Relaxed structures: P312 SrGeTeO6(11-20) on P63/mmc MoTe2(0001)

2 cells of SrGeTeO6(11-20) on 9 of MoTe2(0001), with [1-101] along [11-20]; the film is strained by +5.0% and −1.5% in the plane and −1.9% along its normal. The learned potential PET-MAD placed the film on the substrate, for up to three pairs of terminations. DFT then relaxed up to 6 Å on each side of the interface, with the rest of the substrate held and the rest of the film rigid, and the same atoms of each slab alone.

The interface (16 Ge, 36 Mo, 96 O, 16 Sr and 88 Te atoms), relaxed in r2SCAN+rVV10:
252
Lattice="10.6375 0 0 -5.3187 9.2123 0 0 0 60.48" pbc="T T F"
Te 1.768 1.024 6.951
Te 5.314 1.024 6.951
Te 8.86 1.024 6.951
Te -0.005 4.094 6.951
Te 3.541 4.094 6.951
Te 7.087 4.094 6.951
Te -1.778 7.165 6.951
Te 1.768 7.165 6.951
Te 5.314 7.165 6.951
Mo -0.007 2.048 8.74
Mo 3.539 2.048 8.74
Mo 7.085 2.048 8.74
Mo -1.78 5.119 8.74
Mo 1.766 5.119 8.74
Mo 5.312 5.119 8.74
Mo -3.553 8.19 8.74
Mo -0.007 8.19 8.74
Mo 3.539 8.19 8.74
Te 1.767 1.024 10.534
Te 5.313 1.024 10.534
Te 8.859 1.024 10.534
Te -0.006 4.094 10.534
Te 3.54 4.094 10.534
Te 7.086 4.094 10.534
Te -1.779 7.165 10.534
Te 1.767 7.165 10.534
Te 5.313 7.165 10.534
Te 0 2.047 14.012
Te 3.546 2.047 14.012
Te 7.092 2.047 14.012
Te -1.773 5.118 14.012
Te 1.773 5.118 14.012
Te 5.319 5.118 14.012
Te -3.546 8.189 14.012
Te 0 8.189 14.012
Te 3.546 8.189 14.012
Mo 1.773 1.024 15.807
Mo 5.319 1.024 15.807
Mo 8.865 1.024 15.807
Mo 0 4.094 15.807
Mo 3.546 4.094 15.807
Mo 7.092 4.094 15.807
Mo -1.773 7.165 15.807
Mo 1.773 7.165 15.807
Mo 5.319 7.165 15.807
Te 0 2.047 17.603
Te 3.546 2.047 17.603
Te 7.092 2.047 17.603
Te -1.773 5.118 17.603
Te 1.773 5.118 17.603
Te 5.319 5.118 17.603
Te -3.546 8.189 17.603
Te 0 8.189 17.603
Te 3.546 8.189 17.603
Te 1.773 1.024 21.132
Te 5.319 1.024 21.132
Te 8.865 1.024 21.132
Te 0 4.094 21.132
Te 3.546 4.094 21.132
Te 7.092 4.094 21.132
Te -1.773 7.165 21.132
Te 1.773 7.165 21.132
Te 5.319 7.165 21.132
Mo 0 2.047 22.927
Mo 3.546 2.047 22.927
Mo 7.092 2.047 22.927
Mo -1.773 5.118 22.927
Mo 1.773 5.118 22.927
Mo 5.319 5.118 22.927
Mo -3.546 8.189 22.927
Mo 0 8.189 22.927
Mo 3.546 8.189 22.927
Te 1.773 1.024 24.723
Te 5.319 1.024 24.723
Te 8.865 1.024 24.723
Te 0 4.094 24.723
Te 3.546 4.094 24.723
Te 7.092 4.094 24.723
Te -1.773 7.165 24.723
Te 1.773 7.165 24.723
Te 5.319 7.165 24.723
Te -1.725 5.116 28.145
Te 0.071 2.05 28.237
Te 3.625 2.056 28.168
Te 7.185 2.056 28.178
Te 1.896 5.148 28.159
Te -3.501 8.181 28.171
Te 3.631 8.196 28.211
Te 5.404 5.115 28.284
Te 0.069 8.177 28.334
Mo 0.095 4.2 29.918
Mo 1.906 0.988 29.978
Mo 8.89 1.011 30.019
Mo 5.404 1.147 30.002
Mo 3.566 4.053 30.009
Mo 7.245 4.051 30.016
Mo -1.836 7.089 30.01
Mo 1.951 7.11 30.044
Mo 5.4 7.228 30.028
Te 0.008 8.193 31.59
Te 0.098 2.12 31.694
Te 3.619 2.027 31.804
Te -1.651 5.082 31.822
Te 1.841 5.088 31.825
Te 5.402 5.097 31.753
Te -3.49 8.21 31.843
Te 3.654 8.215 31.844
Te 7.185 2.054 31.863
O -0.265 8.247 33.455
O -2.924 5.968 34.237
O 0 1.142 34.26
O 3.09 3.431 34.339
O 8.03 0.353 35.078
O 5.218 5.081 35.179
Te 2.106 7.644 35.163
Sr 0.658 3.446 35.347
Ge 7.111 4.822 35.347
Sr -2.016 8.11 35.266
Ge 9.847 0.127 35.388
O 6.487 2.997 35.421
Te 4.554 3.306 35.414
O 3.974 7.567 35.751
O 4.197 1.489 36.071
O -1.732 4.152 36.06
O 1.528 5.87 36.119
O -4.273 8.737 36.18
O 1.189 8.228 36.752
O 9.817 1.024 36.991
O 7.079 5.564 37.004
O 3.93 3.741 37.114
O -1.063 6.772 37.144
O 1.645 2.215 37.21
Sr 7.376 1.307 37.516
Te -1.825 5.088 37.748
Sr 4.752 6.028 37.72
Ge 0.791 6.584 37.67
Te 0.877 0.514 37.783
Ge 3.445 2.01 37.777
O 2.767 0.291 38.239
O 0.042 4.853 38.217
O 5.133 1.723 38.607
O 8.168 3.485 38.636
O 2.464 6.324 38.613
O 5.564 8.129 38.685
O 0.5 7.619 39.255
O 0.215 1.254 39.412
O 3.128 2.964 39.361
O -2.469 5.841 39.387
O 5.664 4.438 39.653
O 3.005 9.044 39.653
Te 4.843 2.748 40.223
Sr 0.842 3.514 40.241
Ge 7.453 4.259 40.228
Te 2.183 7.354 40.223
Sr -1.817 8.121 40.241
Ge 4.794 8.865 40.228
O 6.706 2.518 40.764
O 4.047 7.124 40.764
O 4.137 1.173 41.144
O 1.477 5.779 41.144
O -1.539 3.932 41.155
O -4.198 8.539 41.155
O 9.809 0.754 41.753
O 4.109 3.569 41.788
O 7.15 5.36 41.753
O 1.45 8.175 41.788
O 1.675 2.135 42.138
O -0.984 6.741 42.138
Te 0.854 0.445 42.707
Sr 7.49 1.211 42.725
Ge 3.464 1.956 42.712
Te -1.806 5.051 42.707
Sr 4.831 5.818 42.725
Ge 0.805 6.562 42.712
O 2.717 0.215 43.248
O 0.058 4.821 43.248
O 5.11 1.629 43.639
O 8.126 3.476 43.628
O 2.45 6.236 43.639
O 5.467 8.082 43.628
O 3.161 3.057 44.237
O 0.502 7.663 44.237
O 0.12 1.266 44.272
O -2.539 5.872 44.272
O 5.664 4.438 44.622
O 3.005 9.044 44.622
Te 4.843 2.748 45.191
Sr 0.842 3.514 45.209
Ge 7.453 4.259 45.196
Te 2.183 7.354 45.191
Sr -1.817 8.121 45.209
Ge 4.794 8.865 45.196
O 6.706 2.518 45.732
O 4.047 7.124 45.732
O 4.137 1.173 46.112
O -1.539 3.932 46.124
O 1.477 5.779 46.112
O -4.198 8.539 46.124
O 9.809 0.754 46.722
O 7.15 5.36 46.722
O 4.109 3.569 46.757
O 1.45 8.175 46.757
O 1.675 2.135 47.106
O -0.984 6.741 47.106
Te 0.854 0.445 47.675
Sr 7.49 1.211 47.693
Ge 3.464 1.956 47.68
Te -1.806 5.051 47.675
Sr 4.831 5.818 47.693
Ge 0.805 6.562 47.68
O 2.717 0.215 48.216
O 0.058 4.821 48.216
O 5.178 1.769 48.534
O 2.519 6.375 48.534
O 8.078 3.476 48.564
O 5.419 8.082 48.564
O 3.152 2.98 49.227
O 0.493 7.586 49.227
O 0.126 1.217 49.299
O -2.533 5.823 49.299
O 5.611 4.485 49.697
O 2.952 9.091 49.697
Te 4.844 2.739 50.178
Ge 7.448 4.222 50.161
Te 2.185 7.345 50.178
Ge 4.789 8.828 50.161
Sr 0.96 3.324 50.337
Sr -1.699 7.93 50.337
O 6.701 2.55 50.766
O 4.041 7.156 50.766
O 4.345 1.012 50.934
O -1.467 3.726 50.878
O 1.685 5.618 50.934
O -4.127 8.332 50.878
O 10.027 0.58 51.811
O 4.048 3.361 51.805
O 7.367 5.186 51.811
O 1.389 7.967 51.805
O 1.857 1.8 52.491
O -0.802 6.406 52.491
Ge 3.737 1.428 52.613
Te -1.531 4.584 52.559
Ge 1.077 6.034 52.613
Te -4.191 9.191 52.559
Sr 7.269 1.162 52.738
Sr 4.61 5.768 52.738
O 0.361 4.269 52.812
O -2.299 8.875 52.812
O 5.068 1.512 53.655
O 2.408 6.119 53.655
O 8.396 3.417 53.755
O 5.737 8.023 53.755

The strained slab of P312 SrGeTeO6(11-20) alone (16 Ge, 96 O, 16 Sr and 16 Te atoms), relaxed in r2SCAN+rVV10:
144
Lattice="10.6375 0 0 -5.3187 9.2123 0 0 0 33.6" pbc="T T F"
O 3.374 3.2 7.011
O 0.715 7.805 7.011
O 0.037 1.26 7.121
O -2.623 5.865 7.12
O 8.056 0.405 7.968
Sr 0.834 3.354 8.016
O 5.396 5.011 7.968
Sr -1.826 7.96 8.016
Ge 9.941 0.152 8.164
Te 4.731 3.224 8.208
Ge 7.282 4.757 8.164
Te 2.071 7.83 8.208
O 6.666 2.943 8.301
O 4.006 7.55 8.3
O 4.376 1.433 8.948
O 1.717 6.039 8.948
O -1.512 4.066 8.975
O -4.172 8.672 8.975
O 9.89 0.877 9.843
O 7.231 5.484 9.843
O 4.006 3.719 9.871
O 1.347 8.325 9.871
O 1.749 2.159 9.995
O -0.911 6.765 9.995
Sr 7.538 1.401 10.463
Sr 4.879 6.007 10.463
Te 0.996 0.454 10.595
Ge 3.565 1.99 10.602
Te -1.664 5.061 10.595
Ge 0.905 6.597 10.602
O 2.883 0.272 11.083
O 0.223 4.878 11.083
O 5.261 1.726 11.463
O 8.353 3.476 11.534
O 2.601 6.332 11.463
O 5.693 8.082 11.534
O 0.338 1.225 12.226
O 3.262 2.965 12.188
O -2.321 5.832 12.226
O 0.602 7.571 12.188
O 5.801 4.433 12.511
O 3.141 9.039 12.511
Te 4.979 2.742 13.08
Sr 0.978 3.509 13.099
Ge 7.59 4.253 13.085
Te 2.32 7.348 13.08
Sr -1.681 8.115 13.099
Ge 4.93 8.86 13.085
O 6.843 2.512 13.621
O 4.183 7.118 13.621
O 4.273 1.167 14.001
O -1.402 3.927 14.013
O 1.614 5.773 14.001
O -4.062 8.533 14.013
O 9.946 0.748 14.611
O 4.246 3.564 14.646
O 7.286 5.355 14.611
O 1.586 8.17 14.646
O 1.812 2.129 14.995
O -0.848 6.736 14.995
Te 0.99 0.439 15.564
Sr 7.627 1.206 15.583
Ge 3.601 1.95 15.57
Te -1.669 5.045 15.564
Sr 4.967 5.812 15.583
Ge 0.941 6.556 15.57
O 2.853 0.209 16.105
O 0.194 4.815 16.105
O 5.246 1.624 16.497
O 8.262 3.47 16.485
O 2.587 6.23 16.497
O 5.603 8.076 16.485
O 0.257 1.26 17.13
O 3.297 3.051 17.095
O -2.402 5.867 17.13
O 0.638 7.658 17.095
O 5.801 4.433 17.479
O 3.141 9.039 17.479
Te 4.979 2.742 18.048
Te 2.32 7.348 18.048
Sr 0.978 3.509 18.067
Ge 7.59 4.253 18.054
Sr -1.681 8.115 18.067
Ge 4.93 8.86 18.054
O 6.843 2.512 18.59
O 4.183 7.118 18.59
O 4.273 1.167 18.97
O -1.402 3.927 18.981
O 1.614 5.773 18.97
O -4.062 8.533 18.981
O 9.946 0.748 19.579
O 4.246 3.564 19.614
O 7.286 5.355 19.579
O 1.586 8.17 19.614
O 1.812 2.129 19.963
O -0.848 6.736 19.963
Te 0.99 0.439 20.532
Ge 3.601 1.95 20.538
Te -1.669 5.045 20.532
Ge 0.941 6.556 20.538
Sr 7.627 1.206 20.551
Sr 4.967 5.812 20.551
O 2.853 0.209 21.074
O 0.194 4.815 21.074
O 5.314 1.764 21.392
O 8.214 3.47 21.422
O 2.655 6.37 21.392
O 5.555 8.076 21.422
O 3.289 2.974 22.085
O 0.629 7.581 22.085
O 0.262 1.211 22.157
O -2.397 5.817 22.157
O 5.748 4.48 22.555
O 3.088 9.086 22.555
Te 4.981 2.733 23.035
Ge 7.585 4.216 23.019
Te 2.321 7.339 23.035
Ge 4.925 8.822 23.019
Sr 1.096 3.318 23.195
Sr -1.563 7.924 23.195
O 6.837 2.544 23.624
O 4.178 7.15 23.624
O -1.331 3.72 23.735
O -3.99 8.326 23.735
O 4.481 1.006 23.791
O 1.822 5.612 23.791
O 10.163 0.574 24.669
O 4.184 3.355 24.662
O 7.504 5.181 24.669
O 1.525 7.961 24.662
O 1.994 1.794 25.348
O -0.666 6.401 25.348
Te -1.395 4.579 25.417
Te -4.054 9.185 25.417
Ge 3.873 1.422 25.471
Ge 1.214 6.028 25.471
Sr 7.406 1.156 25.596
Sr 4.747 5.762 25.596
O 0.497 4.263 25.67
O -2.162 8.869 25.67
O 5.204 1.507 26.513
O 2.545 6.113 26.513
O 8.533 3.411 26.613
O 5.873 8.017 26.613
